Relaxed structures: P4/mmm K2PdCl4(100) on F-43m InP(111)A

4 cells of K2PdCl4(100) on 8 of InP(111)A, with [001] along [10-1]; the film is strained by +3.8% and +2.9% in the plane and −1.3% along its normal. The learned potential PET-MAD placed the film on the substrate, for up to three pairs of terminations. DFT then relaxed up to 6 Å on each side of the interface, with the rest of the substrate held and the rest of the film rigid, and the same atoms of each slab alone.

The interface (48 Cl, 56 In, 24 K, 56 P and 12 Pd atoms), relaxed in r2SCAN+rVV10:
196
Lattice="8.3241 0 0 0 14.4177 0 0 0 57.6" pbc="T T F"
In 2.091 1.188 7.05
In 6.253 8.396 7.05
P 2.079 6.006 8.128
P 6.241 13.215 8.128
P 0.121 2.329 8.336
P 4.054 2.339 8.345
P 6.247 6.134 8.348
P 4.283 9.538 8.336
P 8.216 9.548 8.345
P 2.085 13.343 8.348
In 6.25 3.601 8.861
In 2.087 10.81 8.861
In 2.083 3.769 9.272
In 0.148 7.128 9.276
In 4.015 7.119 9.272
In 6.245 10.978 9.272
In 4.31 14.336 9.276
In 8.178 14.328 9.272
P 6.243 3.603 11.556
P 2.081 10.812 11.556
P 2.084 3.61 11.801
P 0.003 7.207 11.802
P 4.159 7.205 11.8
P 6.246 10.818 11.801
P 4.166 14.416 11.802
P 8.321 14.414 11.8
In 2.081 1.202 12.569
In 6.243 1.202 12.569
In 0 4.806 12.569
In 4.162 4.806 12.569
In 2.081 8.41 12.569
In 6.243 8.41 12.569
In 0 12.015 12.569
In 4.162 12.015 12.569
P 2.081 1.202 15.118
P 6.243 1.202 15.118
P 0 4.806 15.118
P 4.162 4.806 15.118
P 2.081 8.41 15.118
P 6.243 8.41 15.118
P 0 12.015 15.118
P 4.162 12.015 15.118
In 0 2.403 15.968
In 4.162 2.403 15.968
In 2.081 6.007 15.968
In 6.243 6.007 15.968
In 0 9.612 15.968
In 4.162 9.612 15.968
In 2.081 13.216 15.968
In 6.243 13.216 15.968
P 0 2.403 18.516
P 4.162 2.403 18.516
P 2.081 6.007 18.516
P 6.243 6.007 18.516
P 0 9.612 18.516
P 4.162 9.612 18.516
P 2.081 13.216 18.516
P 6.243 13.216 18.516
In 0 0 19.366
In 4.162 0 19.366
In 2.081 3.604 19.366
In 6.243 3.604 19.366
In 0 7.209 19.366
In 4.162 7.209 19.366
In 2.081 10.813 19.366
In 6.243 10.813 19.366
P 0 0 21.915
P 4.162 0 21.915
P 2.081 3.604 21.915
P 6.243 3.604 21.915
P 0 7.209 21.915
P 4.162 7.209 21.915
P 2.081 10.813 21.915
P 6.243 10.813 21.915
In 2.081 1.202 22.764
In 6.243 1.202 22.764
In 0 4.806 22.764
In 4.162 4.806 22.764
In 2.081 8.41 22.764
In 6.243 8.41 22.764
In 0 12.015 22.764
In 4.162 12.015 22.764
P 2.067 1.216 25.316
P 6.26 1.215 25.317
P 0 4.778 25.326
P 4.161 4.807 25.302
P 2.08 8.415 25.311
P 6.249 8.413 25.311
P 4.166 11.973 25.31
P -0.001 12.052 25.288
In 4.164 2.4 26.136
In 0.002 9.662 26.118
In 2.099 13.221 26.138
In 6.229 13.223 26.149
In 2.09 6.005 26.182
In 6.233 6.003 26.183
In 4.166 9.563 26.249
In 0.001 2.381 26.296
P 4.166 2.433 28.745
P 2.322 6.225 28.738
P 5.998 6.223 28.739
In 8.321 7.194 28.69
P 0.003 9.733 28.734
P 1.893 13.355 28.666
P 6.434 13.36 28.681
P 4.168 9.269 28.83
P 0.003 2.21 28.906
In 1.996 3.748 29.033
In 6.337 3.749 29.043
In 2.305 10.911 29.044
In 4.161 14.295 29.039
In 6.028 10.914 29.05
K 0.024 13.104 31.085
K 0.028 5.448 31.403
Cl 2.214 11.064 31.988
Cl 6.161 11.075 31.999
Cl 2.334 3.778 32.109
Cl 6.034 3.788 32.101
Cl 2.397 0.073 32.172
Cl 6.011 0.088 32.196
Cl 2.273 7.205 32.208
Cl 6.115 7.218 32.204
K 0.038 1.841 33.75
Pd 6.114 5.486 33.749
K 0.033 9.073 33.686
K 4.193 9.113 33.736
Pd 2.258 12.721 33.674
Pd 6.136 12.729 33.689
Pd 2.272 5.477 33.754
K 4.195 1.892 33.925
Cl 2.105 11.009 35.247
Cl 6.273 3.791 35.343
Cl 6.283 11.009 35.254
Cl 2.121 3.785 35.352
Cl 2.139 7.094 35.402
Cl 6.261 7.098 35.4
Cl 2.137 14.293 35.375
Cl 6.267 14.297 35.392
K 0.037 5.401 37.181
K 4.199 5.401 37.181
K 0.037 12.61 37.181
K 4.199 12.61 37.181
Cl 2.118 3.744 39.017
Cl 6.28 3.744 39.017
Cl 2.118 7.058 39.018
Cl 6.28 7.058 39.018
Cl 2.118 10.952 39.017
Cl 6.28 10.952 39.017
Cl 2.118 14.266 39.018
Cl 6.28 14.266 39.018
K 0.037 1.796 40.637
K 4.199 1.796 40.637
Pd 2.118 5.4 40.638
Pd 6.28 5.4 40.638
K 0.037 9.005 40.637
K 4.199 9.005 40.637
Pd 2.118 12.609 40.638
Pd 6.28 12.609 40.638
Cl 2.118 3.744 42.259
Cl 6.28 3.744 42.259
Cl 2.118 7.057 42.258
Cl 6.28 7.057 42.258
Cl 2.118 10.953 42.259
Cl 6.28 10.953 42.259
Cl 2.118 14.266 42.258
Cl 6.28 14.266 42.258
K 0.037 5.401 44.095
K 4.199 5.401 44.095
K 0.037 12.61 44.095
K 4.199 12.61 44.095
Cl 6.299 3.747 45.918
Cl 2.098 3.75 45.92
Cl 2.099 7.058 45.916
Cl 6.301 7.055 45.919
Cl 2.098 10.959 45.92
Cl 6.299 10.956 45.918
Cl 2.099 14.267 45.916
Cl 6.301 14.264 45.919
K 4.196 1.803 47.452
Pd 2.111 5.407 47.547
Pd 6.288 5.402 47.548
K 4.196 9.012 47.452
Pd 2.111 12.616 47.547
Pd 6.288 12.611 47.548
K 0.037 1.802 47.576
K 0.037 9.011 47.576
Cl 2.133 3.729 49.159
Cl 6.246 3.721 49.158
Cl 2.142 7.089 49.153
Cl 6.257 7.083 49.154
Cl 2.133 10.938 49.159
Cl 6.246 10.93 49.158
Cl 2.142 14.298 49.153
Cl 6.257 14.292 49.154
K 4.196 5.407 50.563
K 4.196 12.615 50.563

The strained slab of P4/mmm K2PdCl4(100) alone (48 Cl, 24 K and 12 Pd atoms), relaxed in r2SCAN+rVV10:
84
Lattice="8.3241 0 0 0 14.4177 0 0 0 33.6" pbc="T T F"
K 0.047 5.37 6.873
K 0.046 12.58 6.874
Cl 2.095 3.68 8.28
Cl 6.305 3.696 8.278
Cl 2.112 7.041 8.284
Cl 6.321 7.057 8.288
Cl 2.095 10.891 8.28
Cl 6.304 10.905 8.277
Cl 2.111 14.252 8.285
Cl 6.32 14.266 8.289
K 4.206 1.767 9.855
Pd 2.137 5.36 9.89
Pd 6.285 5.373 9.892
K 4.206 8.973 9.851
Pd 2.137 12.571 9.891
Pd 6.285 12.581 9.891
K 0.047 1.765 9.992
K 0.042 8.976 9.993
Cl 2.146 3.707 11.521
Cl 6.268 3.714 11.517
Cl 2.147 7.014 11.518
Cl 6.271 7.022 11.525
Cl 2.147 10.915 11.52
Cl 6.267 10.923 11.518
Cl 2.149 14.222 11.52
Cl 6.272 14.231 11.523
K 0.044 5.36 13.345
K 4.206 5.36 13.345
K 0.044 12.569 13.345
K 4.206 12.569 13.345
Cl 2.126 3.703 15.181
Cl 6.288 3.703 15.181
Cl 2.126 7.017 15.182
Cl 6.288 7.017 15.182
Cl 2.126 10.912 15.181
Cl 6.288 10.912 15.181
Cl 2.126 14.226 15.182
Cl 6.288 14.226 15.182
K 0.044 1.756 16.801
K 4.207 1.756 16.801
Pd 2.125 5.36 16.802
Pd 6.287 5.36 16.802
K 0.044 8.965 16.801
K 4.207 8.965 16.801
Pd 2.125 12.569 16.802
Pd 6.287 12.569 16.802
Cl 2.125 3.704 18.422
Cl 6.287 3.704 18.422
Cl 2.126 7.017 18.422
Cl 6.287 7.017 18.422
Cl 2.125 10.913 18.422
Cl 6.287 10.913 18.422
Cl 2.126 14.226 18.422
Cl 6.287 14.226 18.422
K 0.044 5.36 20.258
K 4.206 5.36 20.258
K 0.044 12.569 20.258
K 4.206 12.569 20.258
Cl 2.105 3.71 22.084
Cl 6.307 3.707 22.082
Cl 2.107 7.018 22.08
Cl 6.309 7.014 22.083
Cl 2.105 10.918 22.084
Cl 6.307 10.916 22.082
Cl 2.107 14.227 22.08
Cl 6.309 14.223 22.083
K 4.203 1.763 23.616
K 4.203 8.972 23.616
K 0.044 1.762 23.74
Pd 2.119 5.367 23.711
Pd 6.295 5.362 23.712
K 0.044 8.97 23.74
Pd 2.119 12.576 23.711
Pd 6.295 12.571 23.712
Cl 2.14 3.689 25.323
Cl 6.254 3.681 25.321
Cl 2.15 7.049 25.317
Cl 6.264 7.043 25.318
Cl 2.14 10.898 25.323
Cl 6.254 10.889 25.321
Cl 2.15 14.258 25.317
Cl 6.264 14.252 25.318
K 4.203 5.366 26.727
K 4.203 12.575 26.727

The interface (48 Cl, 56 In, 24 K, 56 P and 12 Pd atoms), relaxed in r2SCAN+rVV10:
196
Lattice="8.3241 0 0 0 14.4177 0 0 0 57.6" pbc="T T F"
P 4.209 2.432 7.3
P 8.28 2.431 7.297
P 6.242 5.951 7.296
P 0.047 9.64 7.3
P 4.118 9.639 7.297
P 2.08 13.16 7.296
In 0.385 0.223 8.398
In 3.786 0.215 8.39
In 2.081 3.165 8.396
In 6.245 3.604 8.372
In 4.547 7.432 8.398
In 7.949 7.424 8.39
In 6.243 10.374 8.396
In 2.083 10.813 8.372
P 2.083 3.626 10.907
P 6.245 3.603 10.934
P 0.02 7.197 10.906
P 4.144 7.197 10.907
P 2.083 10.812 10.934
P 6.245 10.835 10.907
P 4.182 14.406 10.906
P 8.306 14.406 10.907
In 2.082 1.201 11.773
In 6.243 1.217 11.758
In 4.178 4.798 11.757
In 8.311 4.798 11.757
In 2.081 8.426 11.758
In 6.244 8.41 11.773
In 0.016 12.007 11.757
In 4.149 12.007 11.757
P 2.081 1.202 14.313
P 6.243 1.202 14.313
P 0 4.806 14.313
P 4.162 4.806 14.313
P 2.081 8.41 14.313
P 6.243 8.41 14.313
P 0 12.015 14.313
P 4.162 12.015 14.313
In 0 2.403 15.163
In 4.162 2.403 15.163
In 2.081 6.007 15.163
In 6.243 6.007 15.163
In 0 9.612 15.163
In 4.162 9.612 15.163
In 2.081 13.216 15.163
In 6.243 13.216 15.163
P 0 2.403 17.711
P 4.162 2.403 17.711
P 2.081 6.007 17.711
P 6.243 6.007 17.711
P 0 9.612 17.711
P 4.162 9.612 17.711
P 2.081 13.216 17.711
P 6.243 13.216 17.711
In 0 0 18.561
In 4.162 0 18.561
In 2.081 3.604 18.561
In 6.243 3.604 18.561
In 0 7.209 18.561
In 4.162 7.209 18.561
In 2.081 10.813 18.561
In 6.243 10.813 18.561
P 0 0 21.11
P 4.162 0 21.11
P 2.081 3.604 21.11
P 6.243 3.604 21.11
P 0 7.209 21.11
P 4.162 7.209 21.11
P 2.081 10.813 21.11
P 6.243 10.813 21.11
In 2.081 1.202 21.959
In 6.243 1.202 21.959
In 0 4.806 21.959
In 4.162 4.806 21.959
In 2.081 8.41 21.959
In 6.243 8.41 21.959
In 0 12.015 21.959
In 4.162 12.015 21.959
P 2.081 1.202 24.508
P 6.243 1.202 24.508
P 0 4.806 24.508
P 4.162 4.806 24.508
P 2.081 8.41 24.508
P 6.243 8.41 24.508
P 0 12.015 24.508
P 4.162 12.015 24.508
In 0.02 2.41 25.223
In 0.02 9.619 25.223
In 4.135 2.414 25.291
In 4.136 9.623 25.291
In 6.244 5.973 25.407
In 6.244 13.182 25.407
In 2.089 6.026 25.508
In 2.089 13.235 25.509
P 0.127 2.382 27.71
P 0.126 9.592 27.709
P 3.94 2.384 27.805
P 3.939 9.592 27.805
P 6.273 5.749 27.974
P 6.274 12.959 27.974
P 2.124 6.223 28.185
P 2.125 13.433 28.184
In 6.208 3.189 28.5
In 6.207 10.4 28.498
In 1.992 3.774 28.662
In 1.992 10.984 28.661
In 4.449 0.109 28.945
In 8.153 0.113 28.883
In 4.449 7.318 28.944
In 8.152 7.322 28.88
P 6.312 1.348 30.348
P 6.313 8.558 30.346
Cl 1.081 3.484 31.231
Cl 1.093 10.687 31.233
K 6.627 4.888 31.34
K 6.639 12.086 31.343
Cl 0.643 6.774 31.69
Cl 0.655 13.978 31.685
Cl 4.142 6.379 31.945
Cl 4.159 13.585 31.949
Cl 4.367 3.082 32.044
Cl 4.376 10.287 32.051
Pd 0.831 4.946 33.142
Pd 0.838 12.153 33.143
K 6.453 1.139 33.626
K 2.47 1.201 33.589
Pd 4.189 4.76 33.619
K 6.45 8.347 33.629
K 2.464 8.415 33.59
Pd 4.196 11.967 33.624
Cl 0.416 3.159 34.632
Cl 0.411 10.37 34.634
Cl 0.36 6.391 34.923
Cl 0.362 13.603 34.92
Cl 4.368 6.483 35.21
Cl 4.372 13.692 35.214
Cl 4.417 3.103 35.258
Cl 4.415 10.309 35.264
K 2.341 4.779 36.898
K 6.504 4.779 36.898
K 2.341 11.988 36.898
K 6.504 11.988 36.898
Cl 0.261 3.122 38.734
Cl 4.423 3.122 38.734
Cl 0.261 6.436 38.735
Cl 4.423 6.436 38.735
Cl 0.261 10.331 38.734
Cl 4.423 10.331 38.734
Cl 0.261 13.645 38.735
Cl 4.423 13.645 38.735
K 2.342 1.175 40.354
K 6.504 1.175 40.354
Pd 0.26 4.779 40.355
Pd 4.422 4.779 40.355
K 2.342 8.384 40.354
K 6.504 8.384 40.354
Pd 0.26 11.988 40.355
Pd 4.422 11.988 40.355
Cl 0.26 3.123 41.975
Cl 4.422 3.123 41.975
Cl 0.261 6.436 41.975
Cl 4.423 6.436 41.975
Cl 0.26 10.332 41.975
Cl 4.422 10.332 41.975
Cl 0.261 13.645 41.975
Cl 4.423 13.645 41.975
K 2.341 4.779 43.812
K 6.504 4.779 43.812
K 2.341 11.988 43.812
K 6.504 11.988 43.812
Cl 0.24 3.129 45.637
Cl 4.442 3.126 45.635
Cl 0.242 6.437 45.633
Cl 4.444 6.434 45.636
Cl 0.24 10.338 45.637
Cl 4.442 10.335 45.635
Cl 0.242 13.646 45.633
Cl 4.444 13.642 45.636
K 2.338 1.182 47.169
K 2.338 8.39 47.169
K 6.503 1.181 47.293
Pd 0.254 4.786 47.264
Pd 4.43 4.781 47.265
K 6.503 8.389 47.293
Pd 0.254 11.995 47.264
Pd 4.43 11.99 47.265
Cl 0.276 3.108 48.876
Cl 4.389 3.1 48.875
Cl 0.285 6.468 48.87
Cl 4.399 6.462 48.872
Cl 0.276 10.317 48.876
Cl 4.389 10.309 48.875
Cl 0.285 13.677 48.87
Cl 4.399 13.671 48.872
K 2.338 4.785 50.281
K 2.338 11.994 50.281
